Relaxed structures: NbSi2 on InAs(110)

The contact is strained to fit the semiconductor's face, in one or more orientations, and the learned potential PET-MAD chose the terminations. DFT then relaxed each cell, with the semiconductor's middle held.

A periodic cell with two interfaces (As47In45Nb41Si79), relaxed in r2SCAN:
212
Lattice="-8.6379 0 0 -4.319 -12.2159 0 -0.429 2.6959 42.168" pbc="T T T"
As -10.797 -10.689 1.08
As -6.478 -10.689 1.08
In -8.638 -6.108 1.08
In -4.319 -6.108 1.08
As -6.478 -4.581 1.08
As -2.16 -4.581 1.08
In -8.638 0 1.08
In -4.319 0 1.08
In -10.797 -9.162 3.239
In -6.478 -9.162 3.239
As -8.638 -7.635 3.239
As -4.319 -7.635 3.239
In -6.478 -3.054 3.239
In -2.16 -3.054 3.239
As -8.638 -1.527 3.239
As -4.319 -1.527 3.239
As -10.797 -10.689 5.399
As -6.478 -10.689 5.399
In -8.638 -6.108 5.399
In -4.319 -6.108 5.399
As -6.478 -4.581 5.399
As -2.159 -4.581 5.399
In -8.638 0 5.399
In -4.319 0 5.399
In -6.439 -2.968 7.449
As -8.649 -1.584 7.424
As -4.275 -1.505 7.507
As -8.631 -7.66 7.554
As -4.324 -7.633 7.633
In -2.166 -3.092 7.561
In -6.473 -9.254 7.687
In -10.799 -9.236 7.665
In -8.763 -5.96 9.571
In -4.203 -5.973 9.719
As -6.52 -4.282 9.804
In -8.634 -0.426 9.771
As -6.442 -10.815 9.871
As -10.84 -10.735 9.884
As -2.141 -4.252 9.932
In -4.369 -0.442 9.937
In -4.4 -9.889 11.631
In -8.73 -2.77 11.551
In -8.665 -9.916 11.719
In -4.462 -2.793 11.677
As -8.215 -7.266 11.775
Nb -6.495 -5.414 12.143
As -4.297 -6.799 12.338
As -6.609 -0.488 12.689
As -2.246 -0.509 12.74
Si -7.356 -4.12 14.15
Si -10.205 -4.2 14.193
Nb -4.489 -4.24 14.228
Si -11.575 -11.187 14.339
Si -5.9 -11.154 14.336
Si -10.283 -8.989 14.304
Si -7.21 -9.04 14.316
Nb -4.426 -8.999 14.349
Si -6.016 -6.711 14.347
Si -11.44 -6.645 14.282
Nb -8.729 -6.628 14.3
Si -2.912 -2.112 14.33
Nb -8.77 -1.822 14.338
Nb -4.412 0.873 14.291
Si -5.959 -2.008 14.369
Si -11.595 -9.112 16.45
Nb -4.422 -6.606 16.411
Si -2.944 -4.274 16.383
Nb -8.75 -4.187 16.435
Si -5.917 -4.125 16.379
Si -7.309 -1.779 16.437
Nb -4.444 -1.699 16.439
Si -1.594 -1.63 16.427
Si -2.963 0.644 16.413
Si -5.872 0.786 16.406
Nb -8.751 -9.037 16.453
Si -5.902 -8.966 16.458
Si -7.333 -6.662 16.462
Si -10.189 -6.536 16.467
Nb -8.733 0.705 16.465
Si -12.258 -10.261 18.608
Si -9.566 -10.269 18.602
Nb -6.593 -10.271 18.603
Nb -10.913 -7.828 18.614
Si -7.933 -7.828 18.622
Si -5.235 -7.81 18.609
Si -9.572 -5.383 18.616
Nb -6.592 -5.376 18.605
Si -3.625 -5.376 18.595
Si -5.238 -2.964 18.58
Nb -2.277 -2.954 18.584
Si -7.953 -2.95 18.603
Nb -6.59 -0.494 18.591
Si -3.627 -0.495 18.605
Si -0.926 -0.507 18.615
Si -10.23 -9.113 20.776
Si -7.267 -8.984 20.777
Nb -4.431 -9.045 20.784
Si -5.915 -6.663 20.779
Nb -8.753 -6.603 20.786
Si -11.593 -6.536 20.776
Si -10.237 -4.222 20.778
Nb -4.441 -4.162 20.783
Si -7.272 -4.097 20.776
Si -5.91 -1.787 20.76
Nb -8.748 -1.719 20.779
Si -2.952 -1.661 20.763
Nb -4.432 0.721 20.774
Si -1.594 0.662 20.771
Si -7.267 0.783 20.769
Si -11.583 -9.103 22.943
Nb -8.75 -9.04 22.934
Si -5.914 -8.984 22.945
Nb -4.435 -6.596 22.943
Nb -8.753 -4.163 22.947
Si -2.952 -4.228 22.95
Si -7.268 -1.788 22.944
Nb -4.434 -1.719 22.929
Si -1.599 -1.662 22.94
Nb -8.745 0.719 22.932
Si -2.948 0.664 22.937
Si -5.908 0.787 22.933
Si -7.271 -6.651 22.953
Si -10.236 -6.539 22.953
Si -5.919 -4.101 22.958
Si -12.252 -10.277 25.108
Si -9.573 -10.26 25.085
Nb -6.591 -10.271 25.106
Nb -10.914 -7.822 25.132
Si -7.938 -7.827 25.099
Si -5.253 -7.816 25.107
Si -9.574 -5.367 25.13
Nb -6.592 -5.375 25.149
Si -3.631 -5.383 25.143
Si -7.95 -2.944 25.14
Si -5.23 -2.937 25.124
Nb -2.276 -2.947 25.127
Si -9.543 -0.512 25.113
Nb -6.578 -0.501 25.106
Si -3.601 -0.515 25.087
Si -1.553 0.644 27.246
Nb -4.416 0.732 27.201
Si -7.289 0.783 27.246
Si -10.169 -9.11 27.296
Si -7.298 -8.967 27.294
Nb -4.414 -9.022 27.268
Si -5.888 -6.653 27.329
Si -11.597 -6.566 27.32
Nb -8.762 -6.626 27.26
Si -10.215 -4.188 27.308
Si -7.331 -4.055 27.338
Nb -4.445 -4.137 27.305
Si -5.907 -1.804 27.314
Nb -8.738 -1.726 27.328
Si -2.972 -1.645 27.276
Si -5.935 -9.465 29.324
Si -11.566 -9.403 29.348
Si -5.924 0.689 29.327
Nb -4.403 -6.657 29.426
Si -10.183 -6.404 29.391
Si -7.228 -6.219 29.357
Si -2.979 -4.428 29.372
Nb -4.402 -1.531 29.371
Si -1.627 -1.401 29.376
Nb -8.729 0.687 29.402
Si -2.936 0.692 29.351
Nb -8.726 -9.259 29.453
Nb -8.87 -4.157 29.496
Si -7.144 -1.619 29.612
In -5.886 -4.001 30.066
As -6.699 -7.938 30.868
As -10.771 -8.006 30.985
As -2.463 -2.786 31.027
As -4.798 1.202 31.965
In -7.086 -0.388 32.181
As -9.191 1.211 32.199
As -8.962 -4.86 32.295
As -4.877 -4.963 32.462
In -2.667 -0.274 32.639
In -11.188 -6.168 32.894
In -6.991 -6.409 33.058
In -9.166 -9.725 34.426
In -4.735 -9.607 34.498
In -9.021 -3.401 34.543
As -6.926 -1.786 34.501
In -4.817 -3.359 34.612
As -11.239 -8.056 34.7
As -2.607 -1.929 34.67
As -6.977 -8.24 34.837
In -11.226 -6.466 36.769
In -6.907 -6.466 36.769
As -9.067 -4.939 36.769
As -4.748 -4.939 36.769
In -6.907 -0.358 36.769
In -2.589 -0.358 36.769
As -9.067 1.169 36.769
As -4.748 1.169 36.769
In -9.067 -9.52 38.929
In -4.748 -9.52 38.929
As -11.226 -7.993 38.929
As -6.907 -7.993 38.929
In -9.067 -3.412 38.929
In -4.748 -3.412 38.929
As -6.907 -1.885 38.929
As -2.589 -1.885 38.929
In -11.226 -6.466 41.088
In -6.907 -6.466 41.088
As -9.067 -4.939 41.088
As -4.748 -4.939 41.088
In -6.907 -0.358 41.088
In -2.589 -0.358 41.088
As -9.067 1.169 41.088
As -4.748 1.169 41.088
